Relaxed structures from a DFT study of As on Si's site next to B on C's site in SiC (P63mc); 4H polytype, on the C site with 4 Si at 1.89 Å and the Si site with 4 C at 1.89 to 1.90 Å

They can include metastable forms, forms that only their symmetry keeps from distorting, and reference structures, such as a clean host or a free molecule. Many lattices were held, and may come from another functional. Learned potentials proposed many of the starting structures, and made any amorphous part.

A supercell with the defect (1 As, 1 B, 79 C and 79 Si atoms), relaxed in r2SCAN:
160
Lattice="-6.1558 10.6622 0 7.6948 -2.6655 -10.0772 -12.3116 -5.3311 0" pbc="T T T"
Si -3.077 -5.333 -10.075
Si 6.155 -0.005 -10.076
C -6.17 -5.307 -8.188
C -3.064 -5.301 -8.185
C -7.695 -2.667 -8.191
C -4.619 -2.663 -8.188
C -1.537 -2.654 -8.19
C 1.529 -2.665 -8.19
C 4.586 -2.666 -8.189
C -9.22 -0.055 -8.202
C -6.154 0 -8.187
C -3.079 -0.001 -8.189
C 0.001 0.003 -8.191
C 3.077 0 -8.189
B -10.804 2.683 -8.2
C -7.635 2.683 -8.2
C -4.605 2.667 -8.19
C -1.542 2.656 -8.19
C 1.541 2.663 -8.19
C -6.153 5.334 -8.189
C -3.081 5.33 -8.189
C -0.019 5.304 -8.188
Si -6.161 -3.55 -7.559
Si -3.072 -3.54 -7.558
Si -0.004 -3.548 -7.559
Si -7.677 -0.91 -7.554
Si -4.614 -0.891 -7.558
Si -1.537 -0.884 -7.559
Si 1.538 -0.888 -7.561
Si 4.618 -0.891 -7.559
As -9.23 1.776 -7.558
Si -6.123 1.772 -7.553
Si -3.073 1.773 -7.559
Si -0.001 1.776 -7.561
Si 3.078 1.774 -7.559
Si -4.615 4.444 -7.557
Si -1.548 4.43 -7.559
Si 1.517 4.431 -7.555
Si -7.694 4.468 -7.552
Si -3.092 7.11 -7.56
Si -4.621 -6.171 -7.542
Si -0.046 7.086 -7.542
C -7.693 -6.221 -5.662
C -9.234 -3.553 -5.664
C -6.159 -3.55 -5.662
C -3.079 -3.549 -5.663
C -10.775 -0.884 -5.662
C -7.694 -0.889 -5.661
C -4.619 -0.888 -5.665
C -1.54 -0.886 -5.666
C 1.538 -0.888 -5.667
C -6.152 1.777 -5.662
C -3.078 1.776 -5.664
C -0.001 1.779 -5.667
C -7.698 4.444 -5.659
C -4.619 4.442 -5.663
C -1.544 4.44 -5.664
C -6.16 7.109 -5.665
C -3.084 7.107 -5.665
C -12.333 1.766 -5.638
C -9.22 1.77 -5.605
C -10.774 4.465 -5.637
Si -6.158 -5.325 -5.031
Si -7.695 -2.669 -5.037
Si -4.618 -2.664 -5.038
Si -1.542 -2.663 -5.042
Si -9.232 -0.021 -5.02
Si -6.153 -0.001 -5.036
Si -3.079 -0.001 -5.042
Si 0 0.001 -5.043
Si 3.081 -0.003 -5.044
Si -10.796 2.679 -5.039
Si -7.673 2.676 -5.02
Si -4.611 2.667 -5.037
Si -1.539 2.666 -5.041
Si 1.538 2.666 -5.042
Si -9.237 5.34 -5.029
Si -6.155 5.334 -5.039
Si -3.079 5.332 -5.04
Si -0.009 5.329 -5.029
Si -4.618 7.997 -5.044
Si -1.547 7.995 -5.032
C -9.231 -5.332 -3.157
C -10.773 -2.662 -3.157
C -3.082 -0.003 -3.158
C -0.001 0 -3.157
C -4.616 2.665 -3.15
C -1.539 2.667 -3.157
C -6.155 5.331 -3.15
C -3.077 5.33 -3.151
C -7.698 7.995 -3.157
C -4.615 7.995 -3.158
C -7.696 -2.665 -3.149
C -4.618 -2.666 -3.15
C -12.313 -0.005 -3.142
C -9.234 -0.002 -3.142
C -6.157 -0.001 -3.15
C -13.854 2.666 -3.143
C -10.773 2.665 -3.149
C -7.692 2.667 -3.142
C -12.314 5.333 -3.143
C -9.231 5.333 -3.143
Si -10.768 -4.44 -2.534
Si -7.694 -4.443 -2.519
Si -12.312 -1.781 -2.517
Si -9.234 -1.781 -2.514
Si -6.155 -1.778 -2.518
Si -3.077 -1.777 -2.521
Si -13.851 0.887 -2.517
Si -10.775 0.887 -2.516
Si -7.693 0.887 -2.515
Si -4.616 0.887 -2.519
Si -1.545 0.891 -2.531
Si -15.391 3.555 -2.523
Si -12.313 3.554 -2.517
Si -9.234 3.556 -2.517
Si -6.151 3.556 -2.515
Si -3.075 3.553 -2.52
Si -10.772 6.22 -2.517
Si -7.693 6.221 -2.517
Si -4.615 6.219 -2.524
Si -6.157 8.879 -2.534
C -10.759 -4.435 -0.653
C -1.553 0.895 -0.651
C -6.156 8.87 -0.654
C -12.311 -1.78 -0.622
C -9.232 -1.776 -0.622
C -6.155 -1.777 -0.624
C -13.85 0.888 -0.623
C -10.773 0.888 -0.623
C -7.694 0.889 -0.624
C -4.619 0.888 -0.626
C -15.39 3.555 -0.624
C -12.311 3.554 -0.622
C -9.234 3.552 -0.624
C -6.154 3.554 -0.623
C -3.077 3.554 -0.626
C -13.845 6.221 -0.623
C -10.77 6.22 -0.623
C -7.694 6.218 -0.624
C -4.614 6.215 -0.627
C -9.233 8.885 -0.625
Si -0.004 0.002 -0.05
Si -7.694 -2.663 -0.001
Si -12.312 -0.003 0.001
Si -9.233 0.002 0.001
Si -6.156 0 -0.001
Si -3.077 0.001 0
Si -13.85 2.664 -0.002
Si -10.772 2.664 0
Si -7.694 2.666 -0.001
Si -4.615 2.664 0
Si -15.388 5.338 -0.026
Si -12.307 5.331 -0.001
Si -9.233 5.329 -0.001
Si -6.157 5.33 -0.002
Si -3.076 5.328 -0.002
Si -10.771 7.997 0
Si -7.694 7.996 0
Si -4.622 7.992 -0.028

A supercell with the defect (1 B, 80 C and 79 Si atoms, charge -1), relaxed in r2SCAN:
160
Lattice="-6.1558 10.6622 0 7.6948 -2.6655 -10.0772 -12.3116 -5.3311 0" pbc="T T T"
Si -3.078 -5.333 -10.076
Si 0.005 -5.329 -10.073
Si -1.53 -2.666 -10.071
Si 7.686 -2.668 -10.074
Si 0.004 -0.005 -10.071
Si 6.15 -0.007 -10.075
Si -4.614 2.672 -10.074
Si -1.541 2.671 -10.072
Si 1.562 -2.677 -10.03
Si 4.595 -2.678 -10.032
Si -3.077 5.355 -10.031
C -6.17 -5.345 -8.187
C -3.081 -5.333 -8.187
C -7.694 -2.664 -8.19
C -4.615 -2.669 -8.188
C -1.521 -2.668 -8.185
C -9.235 0 -8.19
C -6.153 0.006 -8.19
C -3.076 0.002 -8.188
C 0.011 -0.009 -8.185
C 3.078 0.001 -8.191
C -10.793 2.661 -8.187
C -7.701 2.666 -8.189
C -4.611 2.684 -8.187
C -1.542 2.68 -8.185
C 1.54 2.667 -8.19
C -6.157 5.332 -8.189
C 0 5.332 -8.191
C 1.635 -2.719 -8.148
C 4.519 -2.721 -8.148
C -3.077 5.443 -8.148
Si -4.626 -6.224 -7.56
Si -6.16 -3.564 -7.559
Si -3.067 -3.555 -7.558
Si 0.05 -3.552 -7.56
Si -7.695 -0.886 -7.559
Si -4.615 -0.889 -7.559
Si -1.532 -0.891 -7.559
Si 1.562 -0.929 -7.561
Si 4.591 -0.933 -7.561
Si -9.246 1.778 -7.559
Si -6.152 1.789 -7.559
Si -3.078 1.786 -7.559
Si -0.001 1.778 -7.559
Si 3.077 1.772 -7.56
Si -7.692 4.446 -7.557
Si 1.532 4.445 -7.559
Si -4.591 4.486 -7.561
Si -1.564 4.484 -7.56
B -3.079 7.109 -7.561
Si -0.053 7.109 -7.561
C -3.079 7.109 -5.778
C -7.698 -6.219 -5.663
C -9.234 -3.553 -5.663
C -6.157 -3.554 -5.663
C -3.078 -3.554 -5.662
C -10.773 -0.888 -5.662
C -7.695 -0.887 -5.663
C -4.617 -0.888 -5.663
C -1.539 -0.888 -5.663
C 1.54 -0.887 -5.664
C -12.315 1.775 -5.664
C -9.236 1.778 -5.662
C -6.157 1.779 -5.663
C -3.079 1.778 -5.663
C -0.001 1.778 -5.663
C -10.776 4.442 -5.663
C -7.697 4.443 -5.661
C -4.619 4.445 -5.664
C -1.538 4.444 -5.664
C -6.156 7.107 -5.664
Si -3.078 5.364 -5.08
Si -4.589 7.981 -5.081
Si -1.568 7.981 -5.08
Si -6.162 -5.335 -5.041
Si -7.695 -2.666 -5.039
Si -4.617 -2.666 -5.038
Si -1.532 -2.668 -5.042
Si -9.234 0.001 -5.038
Si -6.155 0.003 -5.038
Si -3.076 0.001 -5.039
Si 0.004 -0.002 -5.042
Si 3.077 -0.004 -5.043
Si -10.781 2.663 -5.043
Si -7.696 2.666 -5.038
Si -4.616 2.673 -5.042
Si -1.54 2.671 -5.042
Si 1.538 2.666 -5.04
Si -9.236 5.331 -5.038
Si -6.152 5.334 -5.043
Si -0.004 5.333 -5.042
C -9.235 -5.33 -3.151
C -4.617 -2.665 -3.15
C -3.08 -0.001 -3.151
C -13.856 2.662 -3.168
C -10.774 2.665 -3.151
C -4.617 2.665 -3.151
C -6.156 5.33 -3.151
C -3.077 5.337 -3.169
C -7.695 7.996 -3.151
C -4.611 7.993 -3.169
C -10.773 -2.666 -3.149
C -7.694 -2.665 -3.149
C -12.311 -0.001 -3.15
C -9.231 0 -3.146
C -6.154 0 -3.15
C -0.003 0 -3.15
C -7.695 2.663 -3.147
C -1.54 2.663 -3.15
C -12.311 5.332 -3.149
C -9.236 5.332 -3.147
Si -10.774 -4.445 -2.519
Si -7.695 -4.444 -2.518
Si -12.313 -1.779 -2.519
Si -9.233 -1.778 -2.516
Si -6.152 -1.776 -2.511
Si -3.078 -1.777 -2.512
Si -13.854 0.89 -2.529
Si -10.772 0.887 -2.518
Si -7.688 0.885 -2.507
Si -4.615 0.888 -2.512
Si -1.545 0.884 -2.51
Si -15.39 3.549 -2.529
Si -12.318 3.551 -2.528
Si -9.234 3.554 -2.516
Si -6.154 3.554 -2.519
Si -3.078 3.561 -2.528
Si -10.773 6.225 -2.508
Si -7.693 6.22 -2.519
Si -4.612 6.221 -2.53
Si -6.149 8.88 -2.529
C -10.776 -4.444 -0.623
C -12.314 -1.78 -0.623
C -9.233 -1.778 -0.622
C -6.154 -1.776 -0.621
C -13.848 0.889 -0.628
C -10.769 0.887 -0.622
C -7.681 0.882 -0.609
C -4.616 0.887 -0.623
C -1.551 0.88 -0.612
C -15.389 3.553 -0.629
C -12.311 3.556 -0.627
C -9.231 3.555 -0.621
C -6.155 3.554 -0.624
C -3.078 3.556 -0.63
C -13.851 6.22 -0.623
C -10.772 6.233 -0.611
C -7.694 6.22 -0.624
C -4.615 6.22 -0.629
C -9.234 8.886 -0.623
C -6.154 8.883 -0.63
Si -12.311 -0.002 -0.001
Si -13.85 2.667 -0.003
Si -10.772 2.667 0
Si -4.616 2.662 0.001
Si -15.391 5.331 -0.001
Si -6.156 5.331 -0.002
Si -3.077 5.331 -0.004
Si -7.698 7.999 0.001
Si -4.617 7.996 -0.004
